Relaxed structures: P21/c TaON(100) on Pbca HfO2(010)

1 cell of TaON(100) on 1 of HfO2(010), with [010] along [100]; the film is strained by +0.8% and +0.1% in the plane and +0.0% along its normal. The learned potential PET-MAD placed the film on the substrate, for up to three pairs of terminations. DFT then relaxed up to 6 Å on each side of the interface, with the rest of the substrate held and the rest of the film rigid, and the same atoms of each slab alone.

The interface (16 Hf, 16 N, 48 O and 16 Ta atoms), relaxed in r2SCAN+rVV10:
96
Lattice="5.037 0 0 0 5.2138 0 0 0 53.76" pbc="T T F"
O 2.057 3.417 7.429
O 4.573 4.408 7.432
Hf 3.691 2.945 8.437
Hf 1.172 4.876 8.436
O 2.486 1.197 9.245
O 5.004 1.41 9.245
O 0.038 3.901 9.858
O 2.557 3.921 9.857
Hf 3.79 0.232 10.693
Hf 1.271 2.375 10.693
O 0.634 0.657 11.636
O 3.152 1.951 11.637
O 0.655 3.249 12.451
O 3.173 4.573 12.451
Hf 3.807 2.79 13.392
Hf 1.288 5.031 13.392
O 5.025 1.242 14.306
O 2.506 1.365 14.306
O 2.531 3.849 14.775
O 0.012 3.972 14.775
Hf 3.749 0.183 15.689
Hf 1.23 2.424 15.689
O 1.856 0.645 16.623
O 4.375 1.962 16.623
O 1.856 3.252 17.442
O 4.375 4.569 17.442
Hf 3.749 2.79 18.376
Hf 1.23 5.031 18.376
O 2.531 1.242 19.29
O 0.012 1.365 19.29
O 5.025 3.849 19.759
O 2.506 3.972 19.759
Hf 3.807 0.183 20.673
Hf 1.288 2.424 20.673
O 0.624 0.665 21.633
O 3.115 1.904 21.684
O 0.667 3.269 22.378
O 3.182 4.546 22.411
Hf 1.397 5.103 23.348
Hf 3.822 2.762 23.379
O 0.033 1.391 24.337
O 0.091 4.062 24.548
O 2.569 1.218 24.574
O 2.584 3.778 24.771
Hf 3.959 0.028 25.742
Hf 1.122 2.566 25.738
O 0.414 0.894 26.814
O 4.68 3.495 26.846
O 2.313 2.439 27.389
O 2.784 5.064 27.399
Ta 1.506 0.817 28.574
Ta 3.602 3.423 28.558
N 0.014 2.196 29.298
N 0.047 4.806 29.298
N 2.582 2.053 29.847
N 2.516 4.66 29.848
Ta 4.033 0.818 30.586
Ta 1.065 3.426 30.584
O 0.404 1.697 31.715
O 4.694 4.304 31.715
O 2.922 0.77 32.315
O 2.175 3.377 32.315
Ta 1.518 1.645 33.444
Ta 3.578 4.253 33.444
N 0.056 0.43 34.178
N 0.003 3.035 34.179
N 2.523 0.261 34.733
N 2.572 2.867 34.733
Ta 4.036 1.65 35.468
Ta 1.059 4.257 35.468
O 0.392 2.55 36.6
O 4.704 5.156 36.602
O 2.907 1.574 37.195
O 2.189 4.182 37.196
Ta 1.518 2.474 38.33
Ta 3.578 5.082 38.33
N 0.056 1.259 39.065
N 0.003 3.865 39.065
N 2.523 1.09 39.619
N 2.572 3.696 39.619
Ta 4.036 2.48 40.354
Ta 1.059 5.087 40.354
O 4.675 0.751 41.458
O 0.421 3.359 41.458
O 2.915 2.408 42.103
O 2.18 5.016 42.102
Ta 3.53 0.709 43.23
Ta 1.569 3.316 43.233
N 0.067 2.062 43.839
N 5.027 4.67 43.839
N 2.542 1.943 44.596
N 2.553 4.551 44.596
Ta 0.928 0.717 45.182
Ta 4.168 3.325 45.181
O 4.996 1.92 46.323
O 0.102 4.527 46.323

The strained slab of P21/c TaON(100) alone (16 N, 16 O and 16 Ta atoms), relaxed in r2SCAN+rVV10:
48
Lattice="5.037 0 0 0 5.2138 0 0 0 32" pbc="T T F"
O 2.417 2.244 6.592
O 2.679 4.851 6.592
Ta 1.652 0.769 7.722
Ta 3.443 3.376 7.722
N 0.006 2.173 8.311
N 0.052 4.78 8.311
N 2.578 2.056 9.069
N 2.518 4.663 9.069
Ta 4.075 0.811 9.676
Ta 1.02 3.418 9.676
O 0.4 1.7 10.798
O 4.694 4.307 10.798
O 2.942 0.777 11.434
O 2.153 3.384 11.434
Ta 1.518 1.643 12.544
Ta 3.577 4.251 12.545
N 0.055 0.427 13.279
N 0.002 3.033 13.279
N 2.522 0.258 13.833
N 2.571 2.865 13.834
Ta 4.036 1.648 14.569
Ta 1.058 4.255 14.569
O 0.391 2.547 15.701
O 4.703 5.154 15.703
O 2.907 1.572 16.296
O 2.188 4.18 16.296
Ta 1.518 2.472 17.43
Ta 3.577 5.08 17.431
N 0.055 1.257 18.165
N 0.002 3.862 18.165
N 2.522 1.088 18.72
N 2.571 3.694 18.72
Ta 4.036 2.478 19.455
Ta 1.058 5.085 19.455
O 4.674 0.749 20.558
O 0.42 3.357 20.559
O 2.915 2.406 21.203
O 2.18 5.014 21.203
Ta 3.529 0.707 22.331
Ta 1.568 3.314 22.333
N 0.066 2.06 22.939
N 5.026 4.668 22.94
N 2.541 1.941 23.697
N 2.552 4.549 23.697
Ta 0.927 0.714 24.283
Ta 4.167 3.323 24.281
O 4.995 1.918 25.423
O 0.101 4.524 25.423
